Relaxed structures: TiN(001) on Al2O3(01−12) (corundum structure)

The metal film is strained to fit the substrate, and the learned potential PET-MAD placed it. DFT then relaxed the substrate's upper half and the film's two nearest planes, with the rest of the film rigid.

The substrate's slab alone (60 Al and 90 O atoms), relaxed in r2SCAN+rVV10:
150
Lattice="4.7521 5.1205 0 -14.2563 10.241 0 0 0 28.6255" pbc="T T F"
O 0.765 1.453 5.5
O -3.142 4.013 5.5
O 1.61 4.013 5.5
O -8.739 6.573 5.5
O -3.987 6.573 5.5
O 0.765 6.573 5.5
O -12.646 9.133 5.5
O -7.894 9.133 5.5
O -3.142 9.133 5.5
O -8.739 11.694 5.5
Al 0.134 3.12 5.905
Al -7.263 5.68 5.905
Al -2.511 5.68 5.905
Al 2.241 5.68 5.905
Al -9.37 8.24 5.905
Al -4.618 8.24 5.905
Al 0.134 8.24 5.905
Al -12.015 10.8 5.905
Al -7.263 10.8 5.905
Al -9.37 13.361 5.905
O -1.447 2.035 6.42
O -5.682 4.595 6.42
O -0.93 4.595 6.42
O 3.822 4.595 6.42
O -6.199 7.155 6.42
O -1.447 7.155 6.42
O -10.434 9.716 6.42
O -5.682 9.716 6.42
O -10.951 12.276 6.42
O -6.199 12.276 6.42
Al -0.016 0.916 7.186
Al -2.361 3.477 7.186
Al 2.391 3.477 7.186
Al -4.768 6.037 7.186
Al -0.016 6.037 7.186
Al -11.865 8.597 7.186
Al -7.113 8.597 7.186
Al -2.361 8.597 7.186
Al -9.52 11.157 7.186
Al -4.768 11.157 7.186
O 0.733 2.736 7.635
O -3.11 5.297 7.635
O 1.642 5.297 7.635
O -8.771 7.857 7.635
O -4.019 7.857 7.635
O 0.733 7.857 7.635
O -12.614 10.417 7.635
O -7.862 10.417 7.635
O -3.11 10.417 7.635
O -8.771 12.977 7.635
O -0.738 1.002 8.912
O -1.639 3.562 8.912
O 3.113 3.562 8.912
O -5.49 6.122 8.912
O -0.738 6.122 8.912
O -11.143 8.683 8.912
O -6.391 8.683 8.912
O -1.639 8.683 8.912
O -10.242 11.243 8.912
O -5.49 11.243 8.912
Al 0.002 2.791 9.304
Al -7.13 5.351 9.304
Al -2.378 5.351 9.304
Al 2.374 5.351 9.304
Al -9.502 7.911 9.304
Al -4.75 7.911 9.304
Al 0.002 7.911 9.304
Al -11.882 10.471 9.304
Al -7.13 10.471 9.304
Al -9.502 13.032 9.304
O 1.456 1.672 9.998
O -3.832 4.233 9.998
O 0.92 4.233 9.998
O -8.048 6.793 9.998
O -3.296 6.793 9.998
O 1.456 6.793 9.998
O -8.584 9.353 9.998
O -3.832 9.353 9.998
O -8.048 11.913 9.998
O -8.584 14.474 9.998
Al 0.002 0.554 10.691
Al -2.378 3.115 10.691
Al 2.374 3.115 10.691
Al -4.75 5.675 10.691
Al 0.002 5.675 10.691
Al -7.13 8.235 10.691
Al -2.378 8.235 10.691
Al -9.502 10.795 10.691
Al -4.75 10.795 10.691
Al -7.13 13.356 10.691
O -0.738 2.343 11.082
O -6.391 4.903 11.082
O -1.639 4.903 11.082
O 3.113 4.903 11.082
O -10.242 7.463 11.082
O -5.49 7.463 11.082
O -0.738 7.463 11.082
O -11.143 10.024 11.082
O -6.391 10.024 11.082
O -10.242 12.584 11.082
O -3.109 3.169 12.359
O 1.643 3.169 12.359
O -4.02 5.729 12.359
O 0.732 5.729 12.359
O -7.861 8.289 12.359
O -3.109 8.289 12.359
O -13.524 10.85 12.359
O -8.772 10.85 12.359
O -4.02 10.85 12.359
O -7.861 13.41 12.359
Al -0.016 2.429 12.808
Al -2.361 4.989 12.808
Al 2.391 4.989 12.808
Al -9.52 7.549 12.808
Al -4.768 7.549 12.808
Al -0.016 7.549 12.808
Al -11.865 10.109 12.808
Al -7.113 10.109 12.808
Al -2.361 10.109 12.808
Al -9.52 12.67 12.808
O -1.447 1.31 13.573
O -0.93 3.87 13.573
O -6.199 6.431 13.573
O -1.447 6.431 13.573
O -10.434 8.991 13.573
O -5.682 8.991 13.573
O -0.93 8.991 13.573
O -10.951 11.551 13.573
O -6.199 11.551 13.573
O -10.434 14.111 13.573
Al 0.134 0.226 14.088
Al -2.511 2.786 14.088
Al 2.241 2.786 14.088
Al -4.618 5.346 14.088
Al 0.134 5.346 14.088
Al -7.263 7.906 14.088
Al -2.511 7.906 14.088
Al -9.37 10.467 14.088
Al -4.618 10.467 14.088
Al -7.263 13.027 14.088
O 0.765 1.893 14.493
O -3.142 4.453 14.493
O 1.61 4.453 14.493
O -8.739 7.013 14.493
O -3.987 7.013 14.493
O 0.765 7.013 14.493
O -12.646 9.574 14.493
O -7.894 9.574 14.493
O -3.142 9.574 14.493
O -8.739 12.134 14.493

The strained film alone (52 N and 52 Ti atoms), relaxed in r2SCAN+rVV10:
104
Lattice="4.7521 5.1205 0 -14.2563 10.241 0 0 0 28.6255" pbc="T T F"
N -2.252 2.372 16.755
N 0.672 3.553 16.755
N 3.597 4.735 16.755
N -3.349 5.129 16.755
N -0.424 6.311 16.755
N -7.369 6.705 16.755
N -4.445 7.886 16.755
N -11.391 8.28 16.755
N -1.521 9.068 16.755
N -8.466 9.462 16.755
N -5.542 10.643 16.755
N -12.487 11.037 16.755
N -9.563 12.219 16.755
Ti -0.242 1.583 16.899
Ti -4.263 3.159 16.899
Ti -1.338 4.341 16.899
Ti 1.586 5.522 16.899
Ti -5.359 5.916 16.899
Ti -2.435 7.098 16.899
Ti -9.38 7.492 16.899
Ti -6.456 8.673 16.899
Ti -3.531 9.855 16.899
Ti -10.477 10.249 16.899
Ti -7.552 11.431 16.899
Ti -11.573 13.006 16.899
Ti -8.649 14.188 16.899
N -0.241 1.584 18.861
Ti -2.252 2.372 18.89
N -4.262 3.159 18.861
Ti 0.672 3.553 18.89
N -1.338 4.341 18.861
Ti 3.597 4.735 18.89
Ti -3.349 5.129 18.89
N 1.586 5.523 18.861
N -5.359 5.916 18.861
Ti -0.424 6.31 18.89
Ti -7.37 6.704 18.89
N -2.435 7.098 18.861
N -9.38 7.492 18.861
Ti -4.445 7.886 18.89
Ti -11.391 8.28 18.89
N -6.456 8.674 18.861
Ti -1.521 9.068 18.89
Ti -8.466 9.462 18.89
N -3.531 9.855 18.861
N -10.477 10.249 18.861
Ti -5.542 10.643 18.89
Ti -12.487 11.037 18.89
N -7.552 11.431 18.861
Ti -9.563 12.219 18.89
N -11.573 13.006 18.861
N -8.649 14.188 18.861
Ti -0.243 1.583 20.967
N -2.253 2.371 20.967
Ti -4.264 3.159 20.967
N 0.671 3.553 20.967
Ti -1.339 4.34 20.967
N 3.596 4.734 20.967
N -3.35 5.128 20.967
Ti 1.585 5.522 20.967
Ti -5.36 5.916 20.967
N -0.425 6.31 20.967
N -7.371 6.704 20.967
Ti -2.436 7.098 20.967
Ti -9.381 7.491 20.967
N -4.446 7.885 20.967
N -11.392 8.279 20.967
Ti -6.457 8.673 20.967
N -1.522 9.067 20.967
N -8.467 9.461 20.967
Ti -3.533 9.855 20.967
Ti -10.478 10.249 20.967
N -5.543 10.642 20.967
N -12.488 11.036 20.967
Ti -7.554 11.43 20.967
N -9.564 12.218 20.967
Ti -11.575 13.006 20.967
Ti -8.65 14.187 20.967
N -0.243 1.583 23.08
Ti -2.253 2.371 23.08
N -4.264 3.159 23.08
Ti 0.671 3.553 23.08
N -1.339 4.34 23.08
Ti 3.596 4.734 23.08
Ti -3.35 5.128 23.08
N 1.585 5.522 23.08
N -5.36 5.916 23.08
Ti -0.425 6.31 23.08
Ti -7.371 6.704 23.08
N -2.436 7.098 23.08
N -9.381 7.491 23.08
Ti -4.446 7.885 23.08
Ti -11.392 8.279 23.08
N -6.457 8.673 23.08
Ti -1.522 9.067 23.08
Ti -8.467 9.461 23.08
N -3.533 9.855 23.08
N -10.478 10.249 23.08
Ti -5.543 10.643 23.08
Ti -12.488 11.036 23.08
N -7.554 11.43 23.08
Ti -9.564 12.218 23.08
N -11.575 13.006 23.08
N -8.65 14.187 23.08
